Relaxed surfaces of SbAs3O6 (P4332)

Miller indices refer to the conventional cell with roughly a = 10.9 Å. A slab's termination, or an adsorbate's site, needn't be the most stable one. Unless it was free, the lattice is the bulk crystal's, which may come from another functional.

A (310) slab (72 As, 144 O and 24 Sb atoms), relaxed in r2SCAN+rVV10 with the first 120 atoms held:
240
Lattice="10.9281 0 0 0 34.5578 0 0 0 28.2723" pbc="T T F"
O 5.469 0.159 11.699
As 7.054 5.444 11.688
As 6.606 14.088 11.68
As 7.041 22.74 11.676
As 6.619 31.367 11.701
O 8.112 8.824 11.775
O 5.455 17.372 11.839
O 8.281 26.106 11.783
As 9.773 2.715 12.14
As 3.894 28.639 12.138
O 10.844 9.725 12.232
O 2.727 18.449 12.204
As 9.786 20.006 12.156
O 0.084 27.013 12.229
O 2.741 1.098 12.341
Sb 4.003 11.292 12.296
O 6.179 24.168 12.335
O 6.286 6.912 12.388
O 7.375 15.528 12.434
O 3.447 15.633 12.395
O 10.107 24.208 12.44
O 7.481 32.751 12.448
O 3.554 32.859 12.417
O 10.901 4.069 12.499
O 10.213 6.943 12.496
O 0.027 21.33 12.504
Sb 9.658 28.45 12.538
O 2.723 29.952 12.51
O 2.737 12.813 12.576
As 3.887 2.444 12.681
As 9.766 11.086 12.688
As 3.874 19.744 12.681
O 8.223 5.096 13.012
O 5.459 13.61 12.975
O 8.169 22.381 13.03
O 5.473 31.026 13.047
As 7.034 8.369 13.135
As 6.626 17 13.152
Sb 6.925 25.798 13.22
Sb 6.735 34.437 13.22
Sb 1.271 8.76 13.341
Sb 1.461 17.4 13.341
As 1.57 0.271 13.427
As 1.162 26.197 13.41
O 2.759 3.543 13.55
O 0.009 12.171 13.515
O 2.705 20.816 13.532
O 10.924 29.587 13.587
As 9.351 6.195 13.88
As 9.338 23.454 13.88
As 4.302 32.112 13.874
Sb 4.193 14.747 14.024
O 8.201 30.384 13.986
O 4.749 1.697 14.066
O 5.437 4.571 14.063
O 9.018 10.338 14.144
O 2.017 10.446 14.114
O 8.187 13.245 14.052
O 4.643 18.989 14.122
O 5.491 21.867 14.057
O 1.911 27.669 14.127
O 0.822 1.728 14.174
O 8.206 7.542 14.221
O 0.715 19.029 14.226
O 8.911 27.565 14.167
O 5.548 16.185 14.332
Sb 9.467 31.906 14.265
O 5.38 33.472 14.329
As 4.309 5.925 14.422
As 9.358 14.558 14.424
As 4.322 23.191 14.405
O 8.192 24.748 14.357
O 10.919 25.825 14.723
O 2.816 17.091 14.778
O 2.648 34.373 14.787
As 1.59 3.195 14.873
O 0.005 8.48 14.863
As 1.155 11.831 14.861
As 1.577 20.458 14.886
As 1.142 29.11 14.882
As 6.606 3.72 15.136
As 7.041 12.372 15.132
As 7.054 29.635 15.144
O 8.281 15.738 15.239
As 6.619 20.999 15.157
O 5.469 24.35 15.155
O 8.112 33.014 15.23
O 5.455 7.005 15.294
As 9.786 9.639 15.612
As 3.894 18.272 15.594
As 9.773 26.905 15.596
O 2.727 8.082 15.66
O 0.084 16.645 15.685
O 10.844 33.915 15.688
Sb 4.003 0.924 15.752
O 6.179 13.801 15.791
O 2.741 25.288 15.797
O 6.286 31.102 15.844
O 7.375 5.161 15.89
O 3.447 5.265 15.85
O 10.107 13.841 15.896
O 7.481 22.384 15.904
O 3.554 22.491 15.873
O 2.737 2.446 16.032
O 0.027 10.963 15.96
Sb 9.658 18.082 15.993
O 2.723 19.585 15.966
O 10.901 28.259 15.954
O 10.213 31.133 15.951
As 9.766 0.718 16.143
As 3.874 9.376 16.137
As 3.887 26.634 16.137
O 5.459 3.243 16.431
O 8.169 12.014 16.486
O 5.473 20.659 16.503
O 8.223 29.287 16.468
As 6.626 6.633 16.608
As 7.034 32.559 16.591
Sb 6.925 15.43 16.676
Sb 6.735 24.07 16.676
O 5.521 8.025 7.129
O 8.176 34.053 7.11
O 5.321 25.265 7.158
As 9.338 0.787 7.523
As 4.35 9.341 7.481
As 4.229 26.625 7.55
As 6.62 7.178 8.248
O 5.468 10.491 8.237
As 6.513 24.432 8.205
As 7.049 33.156 8.176
O 8.237 1.949 8.336
O 5.406 27.704 8.372
O 0.067 2.837 8.781
O 10.916 20.099 8.81
O 2.701 28.789 8.771
O 3.547 8.622 8.926
O 2.729 11.46 8.877
O 7.331 25.872 8.915
O 6.183 34.546 8.863
O 10.097 0.035 8.967
O 7.483 8.573 8.962
O 3.392 25.946 8.986
Sb 9.633 4.23 9.098
As 3.889 12.787 9.213
As 9.805 21.408 9.233
As 3.831 30.084 9.215
O 5.421 23.964 9.523
O 8.185 32.747 9.514
O 5.465 6.817 9.576
As 6.604 27.334 9.65
Sb 6.912 1.569 9.794
Sb 6.69 10.222 9.769
As 1.151 2.031 9.935
Sb 1.479 27.735 9.912
As 1.569 10.645 9.972
Sb 1.297 19.167 9.956
O 0.025 22.537 10.041
O 2.659 31.168 10.05
O 10.924 5.388 10.1
O 2.767 13.896 10.076
As 4.287 7.898 10.387
As 9.333 33.81 10.384
O 8.198 6.196 10.528
O 1.912 3.509 10.633
O 4.758 12.044 10.601
O 5.456 14.946 10.603
O 8.185 23.613 10.598
Sb 4.221 25.101 10.603
O 5.496 32.235 10.603
O 8.879 3.376 10.724
O 0.82 12.109 10.698
O 9.026 20.654 10.674
O 2.041 20.837 10.68
O 0.705 29.384 10.747
O 4.627 29.351 10.662
Sb 9.47 7.713 10.809
O 8.197 0.546 10.915
O 5.357 9.258 10.882
O 5.552 26.55 10.886
As 4.319 33.553 10.942
As 4.321 16.286 10.973
As 9.355 24.922 10.965
O 10.92 1.645 11.264
O 2.646 10.183 11.327
As 1.128 4.92 11.406
As 1.605 13.559 11.401
O 10.914 18.814 11.408
As 1.15 22.204 11.398
O 2.815 27.43 11.351
As 1.566 30.803 11.418
Sb 1.461 7.07 16.807
Sb 1.238 32.958 16.817
As 1.153 15.841 16.882
As 1.557 24.468 16.879
O 0 1.811 16.965
O 2.743 10.457 17.011
O 2.8 27.738 17.034
O 10.907 19.228 17.056
As 9.315 13.103 17.34
As 4.293 21.738 17.329
As 9.341 30.392 17.335
O 8.188 20.007 17.441
Sb 4.208 4.41 17.466
O 4.776 25.912 17.527
O 9.009 0.009 17.606
O 2.019 0.062 17.608
O 4.658 8.619 17.561
O 8.891 17.194 17.617
O 1.896 17.303 17.61
O 0.813 25.91 17.647
O 0.743 8.668 17.714
Sb 9.466 21.503 17.723
O 8.188 31.728 17.679
O 5.565 5.809 17.775
O 8.157 14.374 17.8
O 5.366 23.116 17.784
O 2.805 6.71 18.246
O 10.914 15.458 18.186
O 2.621 23.971 18.22
As 1.145 1.46 18.304
O 10.926 32.699 18.333
As 1.62 10.067 18.367
As 1.117 18.738 18.362
As 1.63 27.352 18.351
As 7.055 19.288 18.641
O 8.157 22.671 18.688
As 3.917 7.886 19.025
As 9.755 16.528 19.046
Sb 3.982 25.058 19.135
As 9.798 33.858 19.064
O 6.295 20.764 19.319
O 0.037 0.617 19.419
O 2.759 9.183 19.434
O 10.88 17.877 19.417
O 10.208 20.783 19.408
O 2.735 26.553 19.475
O 8.207 18.954 19.969
As 7.069 22.218 20.034
As 9.356 20.071 20.792
O 8.228 21.427 21.133

A (110) slab (48 As, 96 O and 16 Sb atoms), relaxed in r2SCAN+rVV10:
160
Lattice="10.9281 0 0 0 15.4547 0 0 0 29.4648" pbc="T T F"
Sb 9.617 7.721 7.174
Sb 9.507 11.598 7.174
As 9.321 3.913 7.286
As 9.803 15.405 7.286
O 0.045 1.291 7.508
O 8.151 2.573 7.508
O 8.22 5.316 7.505
O 0.056 6.328 7.497
O 10.924 9.197 7.539
O 8.2 10.122 7.539
O 8.14 12.99 7.497
O 10.905 14.003 7.505
O 1.916 7.74 8.846
O 6.28 11.579 8.846
O 2.022 0.055 8.863
As 1.166 1.611 8.875
As 7.03 2.252 8.875
O 6.174 3.809 8.863
O 10.087 3.905 8.914
As 1.146 6.11 8.879
As 1.137 9.35 8.913
As 7.059 9.969 8.913
As 7.05 13.208 8.879
O 9.037 15.413 8.914
Sb 6.909 5.638 8.986
O 8.884 7.672 9.016
O 10.241 11.646 9.016
Sb 1.287 13.68 8.986
O 0.026 1.357 10.255
O 8.17 2.506 10.255
O 0.005 6.356 10.256
O 10.908 9.079 10.264
O 8.216 10.239 10.264
O 8.191 12.962 10.256
O 8.202 5.231 10.437
O 10.922 14.087 10.437
As 9.782 0.027 10.547
As 9.342 3.836 10.547
As 9.791 7.705 10.574
As 9.333 11.613 10.574
As 3.862 0.008 11.149
As 4.334 3.856 11.149
As 3.892 7.713 11.167
As 4.304 11.605 11.167
O 5.493 5.226 11.308
O 2.704 14.092 11.308
O 2.697 1.348 11.441
O 5.499 2.515 11.441
O 2.76 9.083 11.448
O 5.436 10.235 11.448
O 2.748 6.358 11.464
O 5.448 12.961 11.464
O 4.754 7.666 12.74
O 3.442 11.653 12.74
As 1.575 1.635 12.813
As 6.621 2.228 12.813
O 3.566 3.894 12.779
Sb 6.748 5.652 12.809
As 1.577 6.102 12.802
O 0.824 7.739 12.818
As 1.593 9.365 12.788
As 6.603 9.953 12.788
O 7.372 11.58 12.818
As 6.619 13.216 12.802
Sb 1.448 13.666 12.809
O 4.63 15.424 12.779
O 0.705 0.066 12.863
O 7.491 3.798 12.863
O 2.72 1.334 14.17
O 5.476 2.529 14.17
O 5.385 5.29 14.223
O 2.65 6.308 14.226
O 2.738 9.214 14.16
O 5.458 10.104 14.16
O 5.546 13.011 14.226
O 2.811 14.028 14.223
As 4.304 3.871 14.417
As 3.892 15.447 14.417
Sb 4.007 7.731 14.592
Sb 4.189 11.588 14.592
Sb 9.653 0.003 14.873
Sb 9.471 3.86 14.873
As 9.768 7.72 15.047
As 9.356 11.599 15.047
O 8.115 5.283 15.238
O 10.849 6.301 15.242
O 8.275 13.018 15.242
O 0.082 14.035 15.238
O 10.922 1.487 15.305
O 8.202 2.377 15.305
O 0.012 9.062 15.295
O 8.184 10.257 15.295
O 1.908 0.011 16.647
O 6.288 3.852 16.647
O 2.027 7.793 16.602
O 6.169 11.525 16.602
As 1.139 1.638 16.677
As 7.057 2.226 16.677
O 10.218 3.926 16.725
As 7.041 5.489 16.662
Sb 1.284 5.939 16.656
O 9.03 7.697 16.686
As 1.157 9.363 16.651
As 7.039 9.956 16.651
O 10.094 11.622 16.686
Sb 6.912 13.38 16.656
As 1.155 13.829 16.662
O 8.906 15.393 16.725
O 10.9 1.356 18.017
O 8.224 2.508 18.017
O 8.212 5.234 18.001
O 0.035 9.076 18.024
O 8.161 10.243 18.024
O 10.912 14.085 18.001
O 0.028 6.365 18.157
O 8.168 12.953 18.157
As 9.356 3.878 18.298
As 9.798 7.735 18.316
As 9.326 11.583 18.316
As 9.768 15.441 18.298
As 4.327 3.886 18.891
As 3.878 7.755 18.918
As 4.318 11.564 18.918
As 3.869 15.433 18.891
O 2.738 6.36 19.028
O 5.458 12.959 19.028
O 2.752 1.352 19.201
O 5.444 2.512 19.201
O 5.469 5.235 19.209
O 2.706 9.085 19.21
O 5.49 10.234 19.21
O 2.727 14.084 19.209
O 3.419 3.919 20.449
O 4.777 15.4 20.449
Sb 1.445 5.953 20.479
Sb 6.751 13.365 20.479
O 0.816 0.012 20.619
As 1.595 1.622 20.552
As 6.601 2.241 20.552
O 7.38 3.851 20.619
As 6.61 5.481 20.586
O 4.623 7.686 20.551
O 0.71 7.782 20.602
As 1.566 9.339 20.589
As 6.63 9.98 20.589
O 7.486 11.536 20.602
O 3.573 11.633 20.551
As 1.586 13.837 20.586
O 2.736 1.469 21.926
O 5.46 2.394 21.926
O 5.52 5.263 21.968
O 2.756 6.275 21.959
O 2.687 9.018 21.957
O 5.509 10.3 21.957
O 5.441 13.043 21.959
O 2.676 14.055 21.968
As 3.857 7.678 22.179
As 4.339 11.641 22.179
Sb 4.153 3.87 22.291
Sb 4.043 15.448 22.291

A (100) slab (24 As, 48 O and 8 Sb atoms), relaxed in r2SCAN+rVV10 with the first 48 atoms held:
80
Lattice="10.9281 0 0 0 10.9281 0 0 0 29.0292" pbc="T T F"
O 3.447 5.469 11.698
O 10.901 1.911 11.773
O 5.437 3.554 11.792
O 7.375 5.473 11.81
O 5.548 7.481 11.787
O 0.084 8.911 11.778
O 1.911 10.919 11.755
O 8.911 10.924 11.867
O 8.281 8.201 12.497
O 2.759 2.741 12.604
As 9.773 1.142 12.944
As 6.606 4.302 12.938
As 1.162 9.773 12.925
Sb 4.193 6.735 13.053
Sb 6.925 9.467 13.244
As 3.887 1.57 13.372
As 1.59 3.887 13.353
As 9.358 7.054 13.359
O 10.919 10.901 13.693
O 5.459 5.38 13.8
O 2.737 4.749 14.43
O 2.741 0.822 14.542
O 4.749 2.648 14.519
O 0.822 2.759 14.524
O 8.187 6.286 14.487
O 6.179 8.112 14.51
O 10.107 8.223 14.505
O 8.192 10.213 14.599
O 5.469 10.844 15.229
O 0.009 5.437 15.336
As 1.57 1.59 15.67
As 7.041 7.034 15.657
As 9.338 9.351 15.676
Sb 4.003 4.003 15.785
Sb 6.735 1.271 15.976
As 9.766 4.309 16.104
As 1.155 6.606 16.085
As 4.322 9.766 16.091
O 8.169 8.206 16.425
O 2.648 2.737 16.532
O 3.554 0.009 17.219
O 5.38 2.017 17.242
O 2.017 5.459 17.162
O 5.491 9.018 17.237
O 7.481 0.005 17.331
O 10.844 3.447 17.251
O 9.018 5.455 17.274
O 0.027 7.375 17.256
O 2.617 8.172 7.136
As 3.799 7.042 7.869
As 1.522 9.336 7.933
O 2.698 6.183 8.963
O 4.613 8.178 9.01
O 0.672 8.237 9.069
O 2.691 10.092 9.07
O 10.903 0.09 9.781
O 5.467 5.48 9.874
As 3.88 9.33 10.169
Sb 1.487 6.92 10.338
Sb 9.677 9.66 10.52
As 1.126 1.152 10.622
As 4.315 4.323 10.621
As 6.62 6.61 10.645
O 2.821 8.191 11.082
O 8.107 2.727 17.947
As 4.308 1.146 18.384
As 9.803 6.616 18.408
As 6.613 9.787 18.409
Sb 1.251 4.196 18.509
Sb 9.441 1.456 18.691
As 7.048 3.866 18.86
O 5.461 0.016 19.155
O 0.025 5.554 19.248
O 6.315 2.714 20.019
O 10.256 2.773 19.96
O 8.238 4.628 19.959
O 8.23 0.719 20.066
As 9.406 3.872 21.096
As 7.129 1.577 21.16
O 8.311 2.708 21.893

A (111) slab (48 As, 96 O and 16 Sb atoms), relaxed in r2SCAN+rVV10:
160
Lattice="15.4547 0 0 7.7274 13.3842 0 0 0 24.5989" pbc="T T F"
O 11.646 0.624 7.139
O 2.445 2.987 7.139
O 9.091 9.773 7.139
O 3.875 0.702 7.184
O 5.315 3.033 7.197
O 12.909 3.005 7.184
O 10.171 3.086 7.197
O 7.697 7.265 7.197
O 15.444 7.355 7.249
O 6.398 9.677 7.184
O 14.103 9.716 7.249
O 16.817 9.697 7.249
Sb 9.817 1.17 7.651
As 2.243 1.301 7.654
As 5.484 1.315 7.673
As 13.207 1.292 7.654
As 11.574 4.092 7.673
Sb 3.832 4.297 7.651
Sb 7.727 4.461 7.72
Sb 9.533 7.917 7.651
As 6.125 7.977 7.673
As 13.826 7.996 7.683
As 17.071 7.976 7.683
As 7.732 10.791 7.654
As 15.467 10.796 7.683
As 15.479 4.444 7.927
As 11.564 11.142 7.927
As 19.322 11.183 7.927
O 16.899 5.208 8.728
O 11.515 9.53 8.728
O 17.95 12.031 8.728
O 7.788 2.783 8.806
O 15.486 2.892 8.841
O 6.244 5.248 8.806
O 14.135 5.258 8.812
O 9.15 5.353 8.806
O 19.288 9.613 8.812
O 10.216 11.911 8.841
O 12.94 11.898 8.812
O 20.662 11.965 8.841
O 12.944 1.432 9.437
O 2.495 1.458 9.437
O 5.22 1.484 9.445
O 11.56 3.778 9.445
O 6.403 8.122 9.445
O 7.742 10.494 9.437
O 16.878 8.029 9.463
O 13.969 8.137 9.463
O 15.517 10.602 9.463
O 10.219 1.368 9.584
O 3.802 3.85 9.584
O 9.161 8.166 9.584
As 3.846 2.217 10.345
As 11.612 2.222 10.345
As 7.724 8.945 10.345
Sb 15.455 8.923 10.548
As 7.738 2.579 10.588
As 15.445 2.581 10.608
As 6.092 5.394 10.588
As 9.352 5.412 10.588
As 13.824 5.412 10.574
As 19.31 9.266 10.574
As 9.967 12.102 10.608
As 13.229 12.09 10.574
As 20.951 12.086 10.608
Sb 17.247 5.498 10.677
Sb 11.593 9.083 10.677
Sb 17.525 12.187 10.677
O 6.369 3.665 11.009
O 9.096 3.683 11.009
O 7.717 6.036 11.009
O 15.394 6.148 11.042
O 17.888 10.258 11.042
O 13.082 10.363 11.042
O 14.107 3.701 11.053
O 20.651 10.367 11.053
O 11.606 12.701 11.053
O 16.819 3.604 11.153
O 10.167 10.401 11.153
O 19.379 12.763 11.153
O 16.819 5.319 13.446
O 11.651 9.543 13.446
O 17.894 11.906 13.446
O 14.107 5.222 13.546
O 19.333 9.606 13.546
O 12.923 11.94 13.546
O 15.394 2.775 13.556
O 7.717 2.887 13.59
O 9.096 5.24 13.59
O 6.369 5.258 13.59
O 20.81 11.944 13.556
O 10.161 12.049 13.556
Sb 17.247 3.425 13.922
Sb 9.797 10.12 13.922
Sb 19.32 13.224 13.922
As 6.092 3.529 14.011
As 9.352 3.511 14.011
As 13.824 3.511 14.025
As 7.738 6.344 14.011
As 15.445 6.342 13.991
As 13.224 10.221 13.991
As 17.695 10.205 13.991
As 20.957 10.217 14.025
As 11.583 13.041 14.025
Sb 0 0 14.051
As 11.612 6.701 14.254
As 19.3 6.706 14.254
As 15.452 13.362 14.254
O 9.161 0.757 15.015
O 3.802 5.072 15.015
O 10.219 7.555 15.015
O 13.969 0.786 15.136
O 1.423 0.893 15.136
O 7.789 11.705 15.136
O 6.403 0.801 15.154
O 11.56 5.144 15.154
O 5.22 7.439 15.154
O 12.944 7.491 15.162
O 17.95 7.465 15.162
O 15.47 11.813 15.162
O 9.15 3.57 15.793
O 6.244 3.675 15.793
O 14.135 3.665 15.787
O 15.486 6.031 15.758
O 7.788 6.14 15.793
O 12.934 10.342 15.758
O 17.944 10.396 15.758
O 20.668 10.409 15.787
O 11.561 12.694 15.787
O 16.899 3.715 15.871
O 10.223 10.276 15.871
O 19.243 12.777 15.871
As 15.479 4.479 16.672
As 11.594 11.124 16.672
As 19.291 11.165 16.672
As 1.617 0.947 16.916
As 6.125 0.946 16.926
As 13.826 0.927 16.916
Sb 9.533 1.006 16.948
Sb 7.727 4.461 16.879
Sb 3.832 4.626 16.948
As 11.574 4.831 16.926
As 5.484 7.607 16.926
As 13.207 7.63 16.944
As 17.698 7.622 16.944
Sb 9.817 7.753 16.948
As 7.739 11.51 16.916
As 15.459 11.516 16.944
O 15.444 1.567 17.35
O 7.697 1.658 17.402
O 10.171 5.837 17.402
O 5.315 5.89 17.402
O 12.909 5.918 17.415
O 19.33 8.221 17.415
O 9.09 12.61 17.35
O 14.125 12.63 17.415
O 21.83 12.591 17.35
O 17.9 5.936 17.46
O 11.646 8.299 17.46
O 16.819 12.533 17.46
